Relaxed surfaces of V2H (C2/m)

Miller indices refer to the conventional cell with roughly a = 4.4 Å, b = 2.9 Å, c = 4.4 Å, beta = 97.3°. A slab's termination, or an adsorbate's site, needn't be the most stable one. Unless it was free, the lattice is the bulk crystal's, which may come from another functional.

A (001) slab (8 H and 16 V atoms), relaxed in r2SCAN:
24
Lattice="2.6538 0 0 0.5896 4.8897 0 0 0 32.1141" pbc="T T F"
H 0.691 4.821 7.484
V 1.433 0.779 8.499
V 0.446 3.244 8.506
V 2.231 2.03 10.485
V 1.204 4.471 10.453
H 2.248 0.339 11.708
H 1.19 2.702 11.756
V 1.063 1.048 12.833
V 2.683 3.5 12.827
V 1.811 2.319 14.885
V 0.778 4.763 14.887
H 1.721 0.615 16.055
H 0.698 3.062 16.059
V 0.608 1.358 17.229
V 2.23 3.803 17.227
V 2.39 0.177 19.287
V 1.356 2.629 19.281
H 1.228 0.975 20.358
H 2.825 3.337 20.406
V 2.841 1.647 21.629
V 1.804 4.095 21.661
V 1.972 0.432 23.608
V 0.985 2.897 23.615
H 2.317 3.745 24.63

A (001) slab (4 H and 8 V atoms), relaxed in r2SCAN with the first 6 atoms held:
12
Lattice="2.6538 0 0 1.0321 2.4448 0 0 0 30.9419" pbc="T T F"
H 3.222 2.137 11.669
V 2.103 1.395 12.841
V 0.19 0.126 14.885
H 2.758 1.829 16.057
V 1.639 1.087 17.229
V 3.412 2.263 19.273
H 0.121 0.08 7.482
V 2.514 1.668 8.464
V 0.639 0.424 10.481
H 2.248 1.491 20.376
V 1.2 0.796 21.637
V 3.021 2.004 23.568

A (11-1) slab (14 H and 28 V atoms), relaxed in r2SCAN with the first 20 atoms held:
42
Lattice="2.6538 0 0 1.1358 9.7623 0 0 0 29.9467" pbc="T T F"
H 2.064 2.141 11.676
H 2.632 7.022 11.676
V 1.978 3.94 12.694
V 2.546 8.821 12.694
V 0.529 1.412 12.856
V 1.097 6.293 12.856
H 0.443 3.211 13.874
H 1.01 8.092 13.874
V 2.442 0.129 14.892
V 3.01 5.01 14.892
V 1.561 2.482 15.054
V 2.129 7.363 15.054
H 1.475 4.281 16.072
H 2.043 9.163 16.072
V 0.821 1.2 17.09
V 1.388 6.081 17.09
V 2.593 3.552 17.253
V 3.161 8.433 17.253
H 1.939 0.471 18.27
H 2.507 5.352 18.27
H 2.607 0.029 7.508
H 3.126 4.962 7.491
V 2.732 1.749 8.465
V 1.808 4.125 8.515
V 0.772 6.52 8.516
V 2.405 8.887 8.484
H 1.387 0.776 9.085
V 0.96 2.874 10.505
V 1.571 7.731 10.495
V 2.129 0.35 10.639
V 2.674 5.266 10.568
V 1.874 2.262 19.308
V 2.465 7.108 19.379
V 1.525 9.499 19.442
V 0.914 4.643 19.451
H 2.616 1.835 20.862
V 1.713 5.854 21.431
V 3.33 8.248 21.431
V 1.271 0.863 21.481
V 2.734 3.486 21.463
H 1.396 2.583 22.438
H 2.013 7.412 22.456

A (111) slab (8 H and 16 V atoms), relaxed in r2SCAN:
24
Lattice="2.6538 0 0 1.1575 5.1804 0 0 0 29.0689" pbc="T T F"
H 1.72 3.564 6.4
V 3.048 2.655 7.351
V 1.284 5.15 7.37
V 1.712 1.179 9.343
H 3.147 2.504 9.309
V 2.115 3.955 9.322
H 1.638 1.301 11.348
V 3.132 2.654 11.432
V 1.228 5.068 11.458
V 1.511 1.367 13.49
V 2.254 3.775 13.494
H 3.795 5.166 13.491
V 2.546 0.074 15.575
V 0.635 2.483 15.579
H 2.162 3.863 15.578
V 1.668 1.196 17.637
V 2.076 3.961 17.611
H 3.162 2.548 17.721
V 3.088 2.67 19.726
V 1.189 5.074 19.747
H 1.653 1.345 19.76
V 1.752 1.194 21.718
V 2.02 3.88 21.698
H 0.426 0.285 22.669

A (110) slab (12 H and 24 V atoms), relaxed in r2SCAN with the first 16 atoms held:
36
Lattice="2.6538 0 0 -0.9284 8.7986 0 0 0 29.1931" pbc="T T F"
V 1.978 0.708 12.158
V 1.514 5.107 12.158
H -0.022 3.886 12.816
H -0.486 8.285 12.816
V 1.097 2.665 13.474
V 0.633 7.064 13.474
V 0.356 0.537 14.597
V -0.108 4.936 14.597
H 1.01 3.715 15.254
H 0.546 8.114 15.254
V 2.129 2.494 15.912
V 1.665 6.893 15.912
V 1.388 0.366 17.035
V 0.924 4.765 17.035
H 2.043 3.544 17.693
H 1.578 7.943 17.693
H 0.695 8.197 6.863
V 0.261 0.524 7.591
H 0.557 3.986 8.134
V 1.21 7.325 8.509
V 1.884 2.762 8.615
V 0.57 5.197 9.631
V 1.075 0.712 9.74
H 1.86 3.99 9.982
H 0.943 8.342 10.796
V 0.07 2.807 11.023
V -0.425 7.167 10.972
V 0.464 2.315 18.374
V 0.054 6.769 18.381
V 1.918 4.572 19.478
V 2.469 0.24 19.56
V 0.866 6.693 20.617
V 1.205 2.388 20.717
H 1.15 0.422 20.85
V -0.005 4.567 21.615
H -0.107 2.696 21.979
